Relaxed structures: In0.375Ga0.625As/In0.3125Al0.6875P on In0.25Ga0.75As(001)

Each layer is strained to the substrate's lattice, and an alloy is one quasirandom cell.

A superlattice of the two layers (Al15As24Ga15In18P24), relaxed in r2SCAN:
96
Lattice="8.1459 0 0 0 8.1459 0 0 0 33.835" pbc="T T T"
Ga 0.025 4.129 0.707
Ga 4.049 4.122 0.724
In 0.021 8.097 0.723
Ga 4.046 8.09 0.732
As 2.035 4.182 2.124
As 6.111 4.161 2.073
As 2.14 8.036 2.235
As 6.002 8.05 2.185
In 2.075 2.072 3.643
In 6.069 2.07 3.626
Ga 6.074 6.068 3.617
Ga 2.07 6.07 3.662
As 8.134 6.103 4.978
As 4.083 6 5.1
As 8.14 2.029 5.155
As 4.077 2.14 5.276
Ga 4.077 4.111 6.678
In 8.141 4.113 6.666
In 4.077 8.101 6.672
In 8.141 8.093 6.67
As 2.137 4.094 8.166
As 6.008 4.093 8.172
As 2.036 8.139 8.278
As 6.109 8.14 8.285
Ga 2.069 2.075 9.599
Ga 6.076 2.076 9.601
Ga 2.069 6.083 9.597
Ga 6.076 6.083 9.599
As 8.144 2.142 10.948
As 8.145 6.014 10.909
As 4.073 6.11 11.011
As 4.074 2.037 11.053
Ga 4.075 4.101 12.413
Ga 8.142 4.105 12.404
Ga 4.075 8.116 12.428
In 8.142 8.126 12.425
As 2.038 4.15 13.781
As 6.107 4.155 13.798
As 2.143 8.065 13.9
As 6.001 8.06 13.915
Ga 2.073 6.068 15.296
Ga 6.068 6.068 15.33
In 2.081 2.074 15.351
In 6.063 2.073 15.364
As 0.018 6.1 16.637
As 4.048 5.98 16.772
As 0.005 2.032 16.873
As 4.066 2.153 17.011
In 0.031 8.07 18.35
In 4.044 8.077 18.348
In 0.027 4.138 18.356
Al 4.047 4.133 18.404
P 6.021 4.2 19.725
P 2.124 4.099 19.839
P 6.111 8.027 19.795
P 2.038 8.126 19.91
Al 2.051 2.049 21.138
In 6.098 2.054 21.112
Al 6.097 6.098 21.132
Al 2.051 6.1 21.169
P 4.094 6.11 22.442
P 8.127 6.098 22.421
P 0.094 2.044 22.509
P 3.98 2.036 22.531
Al 4.077 4.099 23.746
Al 8.143 4.097 23.742
Al 8.143 8.118 23.746
Al 4.077 8.119 23.75
P 6.11 4.069 25.041
P 2.037 4.181 24.975
P 2.046 8.039 24.998
P 6.099 0.003 25.063
Al 6.097 6.095 26.348
In 2.055 2.049 26.358
Al 6.096 2.05 26.363
Al 2.05 6.096 26.352
P 0.009 6.11 27.584
P 8.045 2.033 27.697
P 4.064 6.018 27.658
P 4.177 2.126 27.77
In 0.005 4.105 29.135
Al 4.078 4.103 29.095
In 0.004 8.111 29.142
In 4.074 8.113 29.131
P 2.162 4.066 30.533
P 5.992 4.186 30.486
P 6.109 8.042 30.62
P 2.042 0.011 30.665
Al 2.075 2.074 31.904
In 6.074 2.079 31.914
Al 2.071 6.076 31.857
Al 6.076 6.073 31.897
P 0.011 5.999 33.087
P 0.106 2.149 33.238
P 4.06 6.106 33.199
P 3.969 2.035 33.35
